Relaxed surfaces of C3Nb2AsZr2 (R-3m)

Miller indices refer to the conventional cell with roughly a = 3.3 Å, c = 68.8 Å. A slab's termination, or an adsorbate's site, needn't be the most stable one. Unless it was free, the lattice is the bulk crystal's, which may come from another functional.

A (0001) slab with As2CNb2 beyond the crystal's formula (As4C7Nb6Zr4), relaxed in r2SCAN:
21
Lattice="3.3187 0 0 -1.6594 2.8741 0 0 0 43.9339" pbc="T T F"
As 0 0 7.362
Nb 0 1.916 9.348
C 1.659 0.958 10.464
Nb 0 0 11.643
As 0 1.916 13.492
Nb 0 0 15.354
C 1.659 0.958 16.482
Zr 0 1.916 17.906
C 0 0 19.243
Zr 1.659 0.958 20.608
C 0 1.916 21.967
Zr 0 0 23.326
C 1.659 0.958 24.69
Zr 0 1.916 26.028
C 0 0 27.452
Nb 1.659 0.958 28.58
As 0 1.916 30.442
Nb 1.659 0.958 32.291
C 0 0 33.469
Nb 0 1.916 34.585
As 1.659 0.958 36.572

A (0001) slab with AsC2Zr2 beyond the crystal's formula (As4C11Nb6Zr8), relaxed in r2SCAN:
29
Lattice="3.3187 0 0 -1.6594 2.8741 0 0 0 54.9235" pbc="T T F"
As 0 0 7.4
Nb 1.659 0.958 9.351
C 0 1.916 10.487
Zr 0 0 11.937
C 1.659 0.958 13.251
Zr 0 1.916 14.647
C 0 0 15.983
Zr 1.659 0.958 17.365
C 0 1.916 18.712
Zr 0 0 20.063
C 1.659 0.958 21.472
Nb 0 1.916 22.607
As 0 0 24.469
Nb 0 1.916 26.321
C 1.659 0.958 27.462
Nb 0 0 28.603
As 0 1.916 30.455
Nb 0 0 32.317
C 1.659 0.958 33.451
Zr 0 1.916 34.861
C 0 0 36.212
Zr 1.659 0.958 37.558
C 0 1.916 38.94
Zr 0 0 40.277
C 1.659 0.958 41.672
Zr 0 1.916 42.986
C 0 0 44.436
Nb 1.659 0.958 45.573
As 0 1.916 47.523
